Relaxed surfaces of LaPd2Ge (Pnma)

Miller indices refer to the conventional cell with roughly a = 7.7 Å, b = 7.1 Å, c = 5.8 Å. A slab's termination, or an adsorbate's site, needn't be the most stable one. Unless it was free, the lattice is the bulk crystal's, which may come from another functional.

A (131) slab (20 Ge, 20 La and 40 Pd atoms), relaxed in r2SCAN:
80
Lattice="9.7486 0 0 -0.83 15.6842 0 0 0 25.5057" pbc="T T F"
Ge -0.113 4.195 7.795
La 8.243 13.056 7.994
Pd 8.53 1.884 8.21
La 2.504 14.369 8.487
Pd 1.58 2.419 8.646
Pd 3.594 9.707 8.608
Pd 1.412 11.66 8.593
Ge 5.585 14.591 8.578
La 6.499 7.107 8.816
Pd 7.445 4.386 8.928
Ge 3.385 7.125 8.912
Pd 5.333 12.095 8.914
Ge 0.515 0.199 8.988
Pd 7.757 10.55 9.11
Pd 1.701 5.226 9.19
La 0.691 8.584 9.196
La 5.787 1.885 9.678
Pd 4.506 5.25 10.086
Ge 5.673 9.815 10.215
Pd 0.253 13.832 10.339
Pd 7.265 15.577 10.26
Ge 2.959 3.23 10.544
Pd 8.947 6.246 10.467
Pd 2.7 0.703 10.604
Ge -0.161 11.304 10.621
La 9.444 3.011 10.752
La 3.057 11.447 10.931
Pd 4.517 14.708 10.877
Pd 3.575 8.494 11.066
Pd 7.909 8.835 11.196
Ge 6.623 4.597 11.324
La 6.765 12.732 11.459
La 2.033 6.02 12.019
Ge 2.343 14.29 11.977
Pd 0.936 9.499 12.094
Pd 7.202 2.409 12.523
Pd 4.423 4.175 12.64
Ge 6.134 15.635 12.614
La 5.794 7.333 12.688
Pd 5.276 10.373 12.705
Pd 0.117 12.601 12.801
La -0.402 15.642 12.817
Pd 1.799 3.115 12.866
Ge 9.007 7.34 12.892
Pd 8.769 4.881 12.983
Pd 4.457 13.476 13.412
La 4.19 1.271 13.487
Ge 3.05 8.684 13.528
La 8.376 10.243 14.047
Ge 9.348 2.694 14.181
Pd 7.232 14.14 14.31
Pd 1.817 14.48 14.44
Pd 0.875 8.267 14.629
La 2.335 11.527 14.574
La 6.527 4.28 14.754
Pd 3.522 6.588 14.902
Ge 5.554 11.671 14.885
Pd 7.024 1.045 15.038
Ge 3.264 4.06 14.962
Pd 7.876 7.398 15.245
Pd 5.14 9.142 15.166
Ge -0.28 13.16 15.291
Pd 1.717 2.04 15.419
La 0.436 5.406 15.828
Pd 4.522 2.064 16.315
La 4.702 14.391 16.31
Pd 7.384 12.424 16.396
Ge 5.707 7.091 16.517
Ge 2.838 0.165 16.594
Pd 8.526 2.905 16.578
Pd 0.059 10.88 16.592
La 9.472 0.183 16.69
Pd 4.642 4.872 16.86
Ge -0.192 8.383 16.927
Pd 3.981 11.315 16.913
Pd 1.799 13.268 16.898
La 2.889 8.605 17.019
Pd 7.441 5.407 17.295
La 6.898 9.919 17.511
Ge 6.335 3.096 17.711
